Relaxed surfaces of Ho3Na2Ir4Ge10 (P4/mbm)

Miller indices refer to the conventional cell with roughly a = 13.0 Å, c = 4.3 Å. A slab's termination, or an adsorbate's site, needn't be the most stable one. Unless it was free, the lattice is the bulk crystal's, which may come from another functional.

A (310) slab (60 Ge, 18 Ho, 24 Ir and 12 Na atoms), relaxed in r2SCAN with the first 47 atoms held:
114
Lattice="4.4222 0 0 0 40.7139 0 0 0 28.6634" pbc="T T F"
Na 2.211 23.319 11.924
Ge 2.211 6.209 12.283
Ir 0 5.091 12.406
Ho 2.211 19.577 12.369
Ho 2.211 12.842 12.522
Ge 2.211 26.627 12.468
Ge 0 2.601 12.647
Ge 0 17.414 12.663
Ir 0 35.978 12.761
Na 2.211 0.183 12.851
Ge 0 31.649 12.87
Ir 0 14.986 12.973
Ir 0 25.66 13.041
Ge 0 38.485 13.021
Ge 0 21.263 13.212
Ge 0 10.935 13.584
Ge 2.211 29.227 13.614
Ge 2.211 8.685 13.675
Ge 2.211 15.559 13.941
Ge 2.211 36.101 13.879
Ge 0 33.85 13.97
Ge 0 23.522 14.342
Ge 0 6.3 14.533
Ir 0 19.126 14.514
Ir 0 29.799 14.581
Na 2.211 3.889 14.704
Ge 0 13.136 14.685
Ir 0 8.808 14.793
Ge 0 1.471 14.907
Ge 0 27.372 14.891
Ho 2.211 31.943 15.033
Ge 2.211 18.158 15.086
Ir 0 39.694 15.148
Ho 2.211 25.209 15.185
Ge 2.211 38.577 15.271
Na 2.211 21.466 15.63
Ho 0 16.286 15.813
Ho 0 36.643 15.813
Na 2.211 11.105 15.996
Ho 2.211 7.363 16.441
Ge 2.211 34.709 16.355
Ge 2.211 14.413 16.54
Ir 0 33.591 16.478
Ho 2.211 0.628 16.593
Ge 0 5.2 16.735
Ge 0 31.1 16.719
Ir 0 23.764 16.833
Na 2.211 35.534 7.995
Ho 0 40.63 7.961
Ge 2.211 38.618 8.242
Ge 0 29.615 8.427
Ho 2.211 31.663 8.447
Ge 0 2.916 8.606
Ho 2.211 25.245 8.607
Ir 0 7.458 8.867
Ge 0 9.818 9.096
Ir 0 27.133 9.051
Ge 0 33.487 9.098
Ir 0 37.894 9.055
Ge 0 23.104 9.171
Ge 2.211 28.191 9.319
Ge 2.211 0.921 9.493
Ge 0 5.178 9.813
Ge 2.211 7.548 9.792
Ge 2.211 21.447 9.78
Ge 0 35.686 10.277
Ir 0 31.342 10.435
Ge 0 18.586 10.474
Ir 0 1.245 10.613
Ge 0 25.279 10.632
Na 2.211 16.118 10.652
Ir 0 21.039 10.74
Ge 0 39.571 10.834
Ho 2.211 3.486 10.938
Ge 0 13.619 10.927
Ir 0 11.187 11.073
Ge 2.211 30.389 11.06
Ho 2.211 37.408 11.116
Ge 2.211 10.05 11.227
Na 2.211 33.675 11.543
Ho 0 28.465 11.635
Ho 0 8.091 11.757
Na 2.211 28.648 16.873
Ir 0 2.742 17.006
Ge 0 19.417 16.955
Ir 0 13.427 17.135
Ge 0 26.256 17.072
Ge 0 9.111 17.259
Ge 2.211 16.932 17.747
Ge 0 39.496 17.715
Ge 2.211 3.68 17.77
Ge 2.211 37.11 17.779
Ge 0 21.663 18.011
Ge 2.211 23.867 18.009
Ir 0 6.964 18.482
Ge 0 11.255 18.465
Ge 0 34.911 18.488
Na 2.211 32.31 18.61
Ge 0 1.014 18.671
Ir 0 17.583 18.686
Ir 0 37.271 18.672
Ge 0 29.765 18.813
Ge 2.211 5.943 19.049
Ho 2.211 19.801 19.033
Ho 2.211 13.026 19.103
Ge 0 15.117 19.122
Ir 0 27.463 19.102
Na 2.211 9.154 19.592
Ge 2.211 26.687 19.588
Ho 0 24.423 19.806
Ir 0 21.42 20.413
Ge 2.211 22.469 20.594
Ge 0 19.032 20.665
Na 2.211 16.636 20.797

A (111) slab (60 Ge, 18 Ho, 24 Ir and 12 Na atoms), relaxed in r2SCAN:
114
Lattice="13.6132 0 0 1.4365 13.5372 0 0 0 27.2732" pbc="T T F"
Ge 7.593 0.707 7.991
Ge 1.101 7.113 8.058
Ge 4.261 3.632 8.216
Ge 11.587 10.622 8.216
Ge 7.008 8.337 8.346
Ge 2.943 12.857 8.346
Ge 13.51 1.206 8.367
Ge 8.714 6.537 8.367
Ho 4.529 10.195 8.466
Ir 2.891 5.56 8.738
Ir 13.359 9.056 8.738
Ir 6.3 2.49 8.897
Na 11.331 4.069 8.909
Ir 10.666 12.77 8.897
Ge 3.579 7.689 9.621
Ge 1.936 9.516 9.62
Na 4.078 0.398 9.654
Ge 10.223 1.299 9.715
Ho 1.487 3.276 9.661
Ge 8.459 3.261 9.715
Ho 6.115 5.522 9.716
Ho 10.94 7.901 9.66
Na 8.352 10.782 9.652
Ho 13.662 12.267 9.716
Ir 5.75 8.465 10.52
Ir 2.936 11.593 10.52
Ir 12.441 1.611 10.666
Ir 9.004 5.433 10.667
Ge 1.08 0.483 10.766
Ge 8.119 7.791 10.766
Ho 7.447 0.576 10.96
Na 14.208 6.658 10.954
Ge 5.363 2.946 11.08
Ge 3.431 5.062 11.083
Ge 12.92 9.646 11.083
Ge 5.231 10.827 11.14
Ge 11.02 11.791 11.08
Ge 13 3.856 11.614
Ge 11.294 5.753 11.614
Ge 2.652 1.877 12.15
Ge 9.671 9.207 12.15
Ge 6.92 12.347 12.139
Ge 7.292 4.706 12.286
Ge 5.276 6.77 12.267
Ho 3.246 9.043 12.35
Ge 1.2 11.3 12.267
Ge 12.974 13.523 12.285
Ir 1.699 4.174 12.592
Ir 11.855 8.017 12.593
Na 10.082 2.946 12.705
Ir 4.945 1.183 12.75
Ir 9.223 11.561 12.75
Ho 13.57 1.837 13.636
Ho 4.652 4.184 13.637
Ge 2.155 6.396 13.582
Ho 9.346 6.532 13.637
Ge 14.113 8.236 13.583
Na 6.766 9.401 13.638
Ho 12.177 10.953 13.637
Na 3.974 12.505 13.635
Ge 8.804 0.133 13.69
Ge 7.149 1.972 13.691
Ir 4.359 7.186 14.523
Ir 1.517 10.345 14.523
Na 12.835 5.423 14.569
Ir 11.062 0.351 14.68
Ir 7.605 4.194 14.681
Ho 7.494 12.863 14.924
Ge 4.028 1.599 15.006
Ge 2.011 3.663 14.988
Ge 11.379 8.382 14.988
Ge 9.54 10.605 15.006
Ge 6.652 6.491 15.124
Ge 3.82 9.559 15.134
Ge 14.682 12.698 15.123
Ge 11.623 2.616 15.659
Ge 9.917 4.513 15.659
Ge 5.51 11.079 16.133
Ge 5.873 3.307 16.19
Ge 3.941 5.423 16.193
Ge 13.333 10.115 16.194
Ge 11.433 12.26 16.19
Na 8.709 1.711 16.319
Ho 1.857 7.793 16.313
Ge 1.184 0.578 16.508
Ge 8.224 7.886 16.507
Ir 13.913 2.936 16.607
Ir 10.476 6.757 16.607
Ir 7.804 10.313 16.753
Ir 4.99 13.441 16.753
Ho 11.977 0.467 17.613
Ho 3.188 2.847 17.557
Ge 0.845 5.108 17.558
Ho 7.817 5.092 17.612
Ge 12.693 7.07 17.558
Na 5.226 7.97 17.619
Ho 10.691 9.639 17.557
Na 2.388 11.123 17.621
Ge 5.725 0.68 17.652
Ge 8.805 12.389 17.653
Na 11.586 4.299 18.364
Ir 3.004 5.879 18.376
Ir 13.687 9.136 18.377
Ir 6.413 2.809 18.536
Ir 10.994 12.85 18.535
Ho 6.212 11.71 18.807
Ge 2.295 0.031 18.927
Ge 0.59 1.831 18.906
Ge 9.407 7.162 18.906
Ge 7.797 9.049 18.927
Ge 5.043 4.737 19.057
Ge 12.766 11.284 19.057
Ge 8.202 1.256 19.215
Ge 1.71 7.661 19.283

A (301) slab (80 Ge, 24 Ho, 32 Ir and 16 Na atoms), relaxed in r2SCAN:
152
Lattice="12.8749 0 0 0 18.4868 0 0 0 28.9984" pbc="T T F"
Ge 6.286 16.767 7.805
Ir 6.056 0.609 8.569
Ge 7.533 6.96 8.608
Na 8.015 3.828 8.659
Ge 8.422 0.558 8.956
Ge 8.785 12.896 9.039
Ge 8.33 15.594 9.028
Ir 9.811 6.7 9.139
Ge 0.227 9.405 9.107
Ho 8.671 9.748 9.124
Ho 4.374 3.204 9.183
Ge 4.547 15.408 9.201
Ge 3.835 0.147 9.32
Ho 0.029 6.471 9.358
Ge 4.628 12.613 9.444
Ge 5.644 5.777 9.609
Ir 3.153 6.09 9.603
Na 4.98 9.057 9.655
Ir 6.82 11.806 9.995
Ge 10.794 11.487 10.152
Ir 0.363 11.628 10.158
Na 11.304 14.618 10.197
Ge 11.862 17.656 10.273
Ge 10.371 4.831 10.433
Ir 9.511 17.35 10.372
Ge 10.953 8.244 10.51
Ho 2.17 14.002 10.54
Ge 6.54 14.255 10.532
Ho 10.658 1.851 10.624
Ge 1.917 4.319 10.615
Ge 2.046 8.002 10.644
Ge 6.393 1.669 10.746
Ge 2.619 11.057 10.821
Ir 3.303 16.85 10.842
Ho 6.391 17.212 10.845
Na 1.4 1.221 11.142
Ge 0.863 16.49 11.251
Ir 6.082 4.003 11.412
Ir 12.528 4.208 11.398
Ge 7.307 10.078 11.63
Na 7.97 6.944 11.74
Ge 8.507 3.776 11.828
Ir 9.766 9.825 11.949
Ge 8.473 0.336 12.097
Ge 3.732 3.149 12.052
Ho 4.172 6.292 12.143
Ho 8.646 12.653 12.15
Ge 4.33 0.245 12.176
Ge 12.848 6.564 12.158
Ge 9.029 15.763 12.184
Ho 0.008 9.573 12.271
Ir 3.14 9.326 12.419
Ge 0.103 12.541 12.353
Ge 4.332 15.248 12.461
Na 4.985 12.115 12.72
Ge 5.537 8.837 12.859
Ir 6.728 14.992 12.928
Ge 11.973 2.471 13.076
Ir 0.3 14.857 13.055
Ir 9.522 2.089 13.437
Ge 10.766 14.529 13.4
Na 11.363 17.784 13.361
Ho 10.635 5.019 13.625
Ho 6.412 1.854 13.684
Ge 6.351 4.854 13.748
Ge 10.25 8.182 13.738
Ge 10.834 11.188 13.725
Ge 2.593 14.036 13.706
Ho 2.225 17.195 13.744
Ge 6.507 17.331 13.681
Ir 3.298 1.617 13.935
Ge 2.013 11.031 13.859
Ge 2.108 7.687 14.056
Na 1.469 4.424 14.153
Ge 0.875 1.235 14.35
Ir 12.552 7.384 14.414
Ir 6.114 7.173 14.585
Ge 7.313 13.322 14.648
Na 7.907 10.133 14.845
Ge 8.545 6.871 14.942
Ge 8.451 3.526 15.139
Ir 9.735 12.941 15.063
Ge 9.031 0.521 15.292
Ge 4.396 3.369 15.273
Ge 3.813 6.376 15.26
Ge 12.789 9.703 15.251
Ho 12.849 12.703 15.314
Ge 0.069 15.714 15.318
Ho 8.663 15.849 15.254
Ho 4.198 9.539 15.373
Ge 4.329 0.028 15.598
Ir 3.084 12.468 15.562
Na 4.925 15.26 15.638
Ge 5.536 12.086 15.922
Ir 6.737 18.188 15.943
Ge 11.974 5.721 16.14
Ir 0.291 18.052 16.07
Na 11.422 2.442 16.279
Ge 10.769 17.796 16.537
Ge 6.54 2.016 16.646
Ir 9.578 5.231 16.58
Ho 6.446 4.984 16.727
Ho 2.209 1.904 16.849
Ge 6.41 7.993 16.84
Ge 10.767 14.312 16.823
Ge 2.591 17.281 16.814
Ho 10.61 8.265 16.855
Ge 10.169 11.408 16.946
Ge 2.036 14.221 16.901
Ir 3.329 4.732 17.049
Ge 2.07 10.781 17.171
Na 1.532 7.614 17.258
Ge 0.869 4.479 17.368
Ir 6.09 10.35 17.6
Ir 12.519 10.555 17.587
Ge 7.3 16.555 17.747
Na 7.837 13.336 17.856
Ge 9.056 3.5 18.178
Ho 12.828 15.832 18.153
Ir 9.74 16.194 18.157
Ge 12.831 12.888 18.252
Ge 8.483 6.555 18.354
Ge 8.354 10.239 18.384
Ho 4.221 12.706 18.374
Ge 0.103 0.302 18.467
Ho 8.608 0.555 18.458
Ge 4.515 6.313 18.489
Ge 3.934 9.726 18.566
Ir 3.074 15.694 18.626
Ge 5.425 15.388 18.726
Ir 6.8 2.929 18.84
Ge 4.356 3.07 18.846
Na 4.866 18.426 18.801
Ir 0.382 2.752 19.004
Na 11.417 5.5 19.343
Ir 9.591 8.467 19.396
Ge 12.081 8.78 19.389
Ge 11.065 1.944 19.554
Ho 6.466 8.086 19.64
Ge 10.273 14.411 19.678
Ho 10.812 11.353 19.815
Ge 10.984 17.637 19.797
Ho 2.233 4.81 19.874
Ge 6.664 5.152 19.891
Ir 3.374 7.857 19.859
Ge 2.348 1.662 19.96
Ge 1.984 14 20.042
Ge 1.893 17.45 19.97
Na 1.577 10.729 20.34
Ge 1.096 7.597 20.39
Ir 12.493 13.948 20.429
Ge 12.723 16.278 21.193

A (311) slab (80 Ge, 24 Ho, 32 Ir and 16 Na atoms), relaxed in r2SCAN with the first 58 atoms held:
152
Lattice="13.6132 0 0 -4.3096 17.9775 0 0 0 27.6054" pbc="T T F"
Ho 10.74 5.838 11.628
Ho 1.779 14.827 11.628
Ge 10.114 8.756 11.748
Ge 0.968 17.701 11.703
Ir 4.715 15.77 12.117
Ge 7.35 10.173 12.306
Na 7.2 13.446 12.31
Ge 7.022 16.723 12.295
Ir 4.336 1.916 12.378
Ge 8.252 3.762 12.458
Ir 9.62 11.057 12.534
Ge 2.164 0.651 12.569
Ho 9.353 0.858 12.552
Ir 0.064 6.303 12.584
Ge 8.125 6.913 12.591
Ho 1.828 3.739 12.664
Ge 4.06 8.14 12.71
Ge -0.837 15.761 12.727
Na 5.319 5.121 12.991
Ge -0.175 12.474 12.984
Ge 6.606 2.121 13.268
Na 1.112 9.474 13.26
Ge 2.371 6.455 13.541
Ge 2.958 16.811 13.524
Ho 4.602 10.856 13.587
Ir 10.424 3.538 13.717
Ge -1.694 7.682 13.661
Ir 6.367 8.292 13.668
Ho -2.922 13.737 13.7
Ge 4.267 13.944 13.682
Ge -1.821 10.833 13.793
Na 12.844 1.149 13.942
Ge -0.919 4.422 13.945
Ir 2.095 12.679 13.873
Ge 8.712 15.849 13.957
Ir -2.594 16.802 14.134
Ge 9.929 5.839 14.503
Ge 1.153 14.872 14.548
Ho 9.304 8.757 14.623
Ho 0.342 17.746 14.623
Ge 3.841 2.642 14.698
Ge 8.678 11.675 14.744
Ir 7.589 0.712 15.112
Ge 9.895 1.665 15.29
Ge 5.913 13.092 15.302
Na 5.763 16.365 15.305
Ir 2.899 4.835 15.374
Ho 7.916 3.777 15.547
Ge 6.815 6.681 15.453
Ir 8.183 13.976 15.529
Ge 0.727 3.57 15.564
Ir -1.373 9.222 15.579
Ge 6.688 9.832 15.586
Ge 2.036 0.703 15.722
Ho 0.392 6.658 15.659
Ge 2.623 11.059 15.705
Na 3.882 8.04 15.986
Ge -1.612 15.393 15.979
Ge 1.048 1.726 8.004
Ge -1.359 9.322 7.966
Ir 0.268 10.964 8.428
Ge 2.289 14.873 8.46
Ge 5.459 10.418 8.562
Ge 11.593 5.814 8.678
Ge 8.912 17.866 8.727
Ho 12.126 3.019 8.834
Ho 2.966 12.069 8.812
Na 8.616 10.519 9.261
Ir 6.079 12.796 9.261
Ge 8.273 13.651 9.395
Ge 9.469 3.976 9.537
Ir 11.145 8.029 9.55
Ho 6.586 16.137 9.498
Ir 1.413 16.882 9.509
Ge 9.694 1.12 9.559
Ge 0.449 13.078 9.588
Ho 3.31 0.776 9.679
Ge 8.764 7.415 9.694
Ge -0.711 15.767 9.72
Ir 1.485 3.372 9.767
Ge 1.425 9.488 9.873
Na 6.74 2.257 10.035
Ge 5.528 5.208 9.998
Ge 3.79 17.164 10.092
Ge 4.375 14.178 10.249
Na 2.566 6.522 10.26
Ge 3.84 3.524 10.496
Ho 6.001 8.11 10.489
Ge -0.227 4.88 10.573
Ho -1.438 10.852 10.628
Ir 7.811 5.336 10.666
Ir 11.828 0.629 10.772
Ge 0.536 1.372 10.819
Ge -0.353 7.94 10.83
Ir 3.566 9.829 10.902
Ge 5.616 11.221 10.947
Ge 10.087 12.912 10.944
Na -3.621 16.117 11.038
Ir -1.237 13.907 11.134
Ge 11.336 2.931 11.546
Ge 2.498 11.953 11.603
Na -0.31 12.398 16.175
Ge 5.117 5.123 16.379
Ge 5.836 1.758 16.538
Ge 0.946 9.433 16.506
Ge 10.511 10.586 16.589
Ho 3.176 13.857 16.618
Ir 9.003 6.42 16.701
Ir 4.935 11.21 16.707
Na 11.347 4.085 16.801
Ho 9.254 16.631 16.757
Ge 2.851 17.003 16.839
Ge 11.547 0.86 16.908
Ge 11.342 7.24 16.942
Ge -3.294 13.749 16.885
Ir 0.655 15.606 16.866
Ir 0.277 1.762 17.126
Ge 8.599 8.743 17.368
Ge -0.312 17.759 17.421
Ge 6.911 14.667 17.54
Ho 7.899 11.666 17.642
Ho 3.153 2.632 17.685
Ge 2.298 5.475 17.747
Na 8.626 1.341 18.23
Ir 6.153 3.657 18.16
Ir 1.483 7.782 18.18
Ge 8.402 4.638 18.289
Ir 6.827 17.003 18.439
Ge 5.4 9.641 18.49
Ir -2.756 12.001 18.495
Ge 5.337 12.955 18.544
Ge 0.343 3.894 18.569
Ge -0.495 6.391 18.609
Ho 6.575 6.859 18.582
Ho -1.01 9.423 18.611
Ge 4.577 16.089 18.626
Ge 1.024 13.972 18.719
Na 2.493 10.879 18.926
Ge 1.295 0.175 19.113
Ge 3.703 7.642 19.052
Ge 4.396 5.034 19.208
Ge -0.527 12.243 19.302
Ir 3.359 14.138 19.329
Na -1.961 15.108 19.323
Ir 7.592 9.394 19.405
Ho 12.462 1.492 19.514
Ge 5.672 1.748 19.531
Ho 1.596 16.669 19.476
Ir 3.649 0.493 19.628
Na 9.999 7.014 19.732
Ge 9.822 10.227 19.766
Ge 8.764 16.569 19.845
